Relaxed crystal structures

CaMoN3 (C2/m), relaxed in HSE06:
{"group": "C2/m", "cell": {"a": 12.243, "b": 3.685, "c": 6.355, "beta": 104.51}, "sites": [["Ca", "4i", 0.1222, 0, 0.3299], ["Mo", "4i", 0.3491, 0, 0.1407], ["N", "4i", 0.1792, 0, 0.9857], ["N", "4i", 0.3446, 0, 0.4127], ["N", "4i", 0.4985, 0, 0.8916]]}

Sr3MoN4 (Pbca), relaxed in HSE06:
{"group": "Pbca", "cell": {"a": 9.725, "b": 11.571, "c": 10.47}, "sites": [["Sr", "8c", 0.0277, 0.1037, 0.1248], ["Sr", "8c", 0.1318, 0.643, 0.0278], ["Sr", "8c", 0.1958, 0.1169, 0.7116], ["Mo", "8c", 0.1917, 0.1127, 0.3997], ["N", "8c", 0.06, 0.0092, 0.3419], ["N", "8c", 0.1122, 0.2225, 0.5036], ["N", "8c", 0.1877, 0.5313, 0.5038], ["N", "8c", 0.2142, 0.6789, 0.2644]]}

Sr5Mo2N7 (P-1), relaxed in HSE06:
{"group": "P-1", "cell": {"a": 6.449, "b": 9.257, "c": 9.306, "alpha": 64.61, "beta": 83.71, "gamma": 89.11}, "sites": [["Sr", "2i", 0.0945, 0.2083, 0.4248], ["Sr", "2i", 0.2059, 0.4168, 0.6481], ["Sr", "2i", 0.2388, 0.0144, 0.0541], ["Sr", "2i", 0.345, 0.5919, 0.1764], ["Sr", "2i", 0.4016, 0.8454, 0.7384], ["Mo", "2i", 0.0768, 0.3562, 0.0254], ["Mo", "2i", 0.3786, 0.7853, 0.4144], ["N", "2i", 0.0248, 0.5492, 0.8245], ["N", "2i", 0.09, 0.8082, 0.9611], ["N", "2i", 0.1499, 0.6739, 0.4006], ["N", "2i", 0.269, 0.948, 0.4601], ["N", "2i", 0.3458, 0.2991, 0.0447], ["N", "2i", 0.4558, 0.1353, 0.7809], ["N", "2i", 0.4677, 0.3457, 0.4221]]}

Na3MoN3 (Cc), relaxed in HSE06:
{"group": "Cc", "cell": {"a": 13.666, "b": 10.939, "c": 6.337, "beta": 116.88}, "sites": [["Na", "4a", 0, 0.0166, 0], ["Na", "4a", 0.0164, 0.4794, 0.4306], ["Na", "4a", 0.1449, 0.2362, 0.5298], ["Na", "4a", 0.2562, 0.48, 0.259], ["Na", "4a", 0.2661, 0.0375, 0.9692], ["Na", "4a", 0.3864, 0.2875, 0.0393], ["Mo", "4a", 0.1272, 0.2603, 0.9881], ["Mo", "4a", 0.3794, 0.2385, 0.5618], ["N", "4a", 0.0268, 0.3012, 0.1126], ["N", "4a", 0.0825, 0.1307, 0.7964], ["N", "4a", 0.1353, 0.3883, 0.8221], ["N", "4a", 0.2731, 0.2261, 0.2368], ["N", "4a", 0.3435, 0.1344, 0.7338], ["N", "4a", 0.3762, 0.3909, 0.6618]]}

Ba3MoN3 (P63/m), relaxed in HSE06:
{"group": "P6_3/m", "cell": {"a": 8.473, "c": 5.533}, "sites": [["Ba", "6h", 0.3577, 0.0855, 0.25], ["Mo", "2c", "1/3", "2/3", 0.25], ["N", "6h", 0.1276, 0.6858, 0.25]]}

Cs10Mo6N15 (R-3c), relaxed in HSE06:
{"group": "R-3c", "cell": {"a": 13.195, "c": 28.477}, "sites": [["Cs", "6b", 0, 0, 0], ["Cs", "18e", 0.1746, 0, 0.25], ["Cs", "36f", 0.0512, 0.2173, 0.3916], ["Mo", "36f", 0.0226, 0.4398, 0.184], ["N", "18e", 0.4228, 0, 0.25], ["N", "36f", 0.0134, 0.2263, 0.6782], ["N", "36f", 0.0697, 0.4726, 0.6669]]}

Li3MoN3 (Cmc21), relaxed in HSE06:
{"group": "Cmc2_1", "cell": {"a": 9.931, "b": 5.741, "c": 5.611}, "sites": [["Li", "4a", 0, 0.1047, 0], ["Li", "8b", 0.2036, 0.1514, 0.2931], ["Mo", "4a", 0, 0.345, 0.58], ["N", "4a", 0, 0.3565, 0.2398], ["N", "8b", 0.14, 0.1669, 0.6578]]}
